Relaxed surfaces of SnSiF6 (R-3m)

Miller indices refer to the conventional cell with roughly a = 7.0 Å, c = 6.6 Å. A slab's termination, or an adsorbate's site, needn't be the most stable one. Unless it was free, the lattice is the bulk crystal's, which may come from another functional.

A (10-10) slab (36 F, 6 Si and 6 Sn atoms), relaxed in r2SCAN+rVV10 with the first 22 atoms held:
48
Lattice="6.6312 0 0 0 6.9624 0 0 0 27.0564" pbc="T T F"
F 2.108 1.181 11.195
F 6.529 3.481 11.16
F 2.108 5.782 11.195
F 4.523 2.3 11.842
F 4.523 4.662 11.842
F 0.103 0 11.877
Sn 2.21 3.481 12.523
Si 5.526 3.481 12.523
F 4.318 0 13.17
F 6.529 2.3 13.205
F 6.529 4.662 13.205
F 2.313 1.181 13.851
F 4.523 3.481 13.887
F 2.313 5.782 13.851
Sn 0 0 14.533
Si 3.316 0 14.533
F 4.318 1.181 15.215
F 2.108 3.481 15.18
F 4.318 5.782 15.215
F 2.313 0 15.897
F 0.103 2.3 15.861
F 0.103 4.662 15.861
F 4.149 3.481 7.056
F 2.106 2.328 7.837
F 2.106 4.634 7.837
Si 3.24 3.481 8.386
Sn 0.25 3.481 8.696
F 4.133 2.272 9.148
F 4.133 4.691 9.148
F 2.166 0 9.209
F 0.132 1.193 9.773
F 0.132 5.77 9.773
F 2.153 3.481 9.875
Si 1.06 0 10.496
Sn 4.132 0 10.469
Si 1.15 3.481 16.56
Sn 4.71 3.481 16.587
F 0.057 0 17.181
F 2.078 2.288 17.284
F 2.078 4.674 17.284
F 0.044 3.481 17.847
F 4.709 1.209 17.909
F 4.709 5.753 17.909
Sn 1.961 0 18.36
Si 5.601 0 18.67
F 0.104 1.153 19.22
F 0.104 5.809 19.22
F 4.693 0 20

A (11-20) slab (18 F, 3 Si and 3 Sn atoms), relaxed in r2SCAN+rVV10 with the first 8 atoms held:
24
Lattice="4.5874 0 0 -1.3922 5.8107 0 0 0 23.6041" pbc="T T F"
F 3.374 0.55 10.621
F -0.179 5.261 10.621
Si 2.294 0 11.802
F 1.582 1.536 11.802
Sn -0.696 2.905 11.802
F 1.613 4.275 11.802
F 3.374 0.55 12.983
F -0.179 5.261 12.983
F 0.575 2.222 7.13
F 2.62 3.589 7.13
Si 1.598 2.905 8.235
F 2.461 1.428 8.294
F 0.734 4.383 8.294
Sn 0 0 8.447
F 0.571 2.273 9.488
F 2.624 3.538 9.488
F 0.571 2.273 14.116
F 2.624 3.538 14.116
Sn 0 0 15.158
F 2.461 1.428 15.31
F 0.734 4.383 15.31
Si 1.598 2.905 15.369
F 0.575 2.222 16.474
F 2.62 3.589 16.474

A (12-32) slab (36 F, 6 Si and 6 Sn atoms), relaxed in r2SCAN+rVV10 with the first 16 atoms held:
48
Lattice="5.9751 0 0 -1.0689 8.2691 0 0 0 24.3818" pbc="T T F"
F 3.02 7.318 10.896
F 0.056 0.499 10.97
F 1.667 3.252 11.003
Si 4.372 0.679 11.252
Sn 3.837 4.814 11.252
F 2.713 0.859 11.533
F 0.032 6.375 11.5
F 4.655 2.309 11.607
F 0.032 4.387 12.774
F 1.975 5.837 12.849
F 4.655 0.321 12.882
Sn 0.85 1.882 13.13
Si 0.315 6.017 13.13
F 3.02 3.444 13.378
F 4.631 6.197 13.411
F 0.599 7.647 13.486
F -0.454 6.356 6.327
F 2.867 6.93 6.902
F 3.882 4.777 6.977
Si 4.28 6.343 7.309
F 2.644 1.043 7.445
Sn 4.316 2.269 7.63
F 1.055 3.904 7.787
F 4.763 8.044 7.755
F 4.533 6.032 8.874
F 0.952 1.96 9.13
F 3.011 3.28 9.07
Sn 0.638 8.138 9.126
Si 1.297 3.645 9.377
F 4.144 1.052 9.586
F -0.316 3.871 9.742
F 1.772 5.206 9.683
F 5.004 2.825 14.64
F 2.915 1.49 14.698
F 0.543 5.644 14.796
Si 3.39 3.051 15.004
F 1.676 3.416 15.311
F 3.735 4.736 15.252
Sn 2.98 6.827 15.256
F 0.154 0.664 15.508
F 3.632 2.792 16.595
F 4.83 6.921 16.626
Sn 0.371 4.427 16.751
F 2.044 5.653 16.937
Si 0.407 0.353 17.073
F 0.806 1.919 17.405
F 0.751 8.035 17.48
F 5.141 0.34 18.054

A (10-11) slab (36 F, 6 Si and 6 Sn atoms), relaxed in r2SCAN+rVV10 with the first 18 atoms held:
48
Lattice="4.5874 0 0 1.3922 9.0686 0 0 0 27.6635" pbc="T T F"
Sn 3.891 0.811 11.601
Sn 4.587 5.345 11.601
F 0.517 2.93 12.653
F 2.309 4.468 12.653
F 1.213 7.464 12.653
F 3.005 9.002 12.653
F 2.678 2.225 13.497
F 3.374 6.759 13.497
Si 1.598 3.484 13.832
Si 2.294 8.018 13.832
F 4.408 0.209 14.166
F 5.105 4.743 14.166
F 0.886 2.5 15.011
F 2.678 4.038 15.011
F 1.582 7.034 15.011
F 3.374 8.572 15.011
Sn 3.195 1.622 16.062
Sn 3.891 6.157 16.062
Sn 4.243 0 7.59
F 1.808 6.577 8.023
F 2.945 3.109 8.094
F 3.803 7.796 8.072
F 1.016 1.749 8.216
F 3.137 0.958 9.141
F 3.786 5.574 9.128
Si 2.867 6.914 9.243
Si 2.092 2.51 9.318
F 1.911 8.413 9.444
F 1.156 3.789 9.648
F 1.903 6.224 10.439
F 1.359 1.563 10.549
F 3.27 2.898 10.497
F 3.885 7.521 10.462
F 1.836 5.405 17.114
F 1.292 0.744 17.225
F 4.513 4.07 17.166
F 5.29 8.515 17.202
F 2.04 3.179 18.015
F 2.676 7.624 18.219
Si 1.103 4.457 18.345
Si 0.328 0.054 18.42
F 3.996 1.394 18.536
F 4.646 6.01 18.523
F 2.179 5.218 19.447
F 1.387 0.391 19.64
F 4.838 3.859 19.57
F 5.371 8.24 19.591
Sn 3.54 6.968 20.073
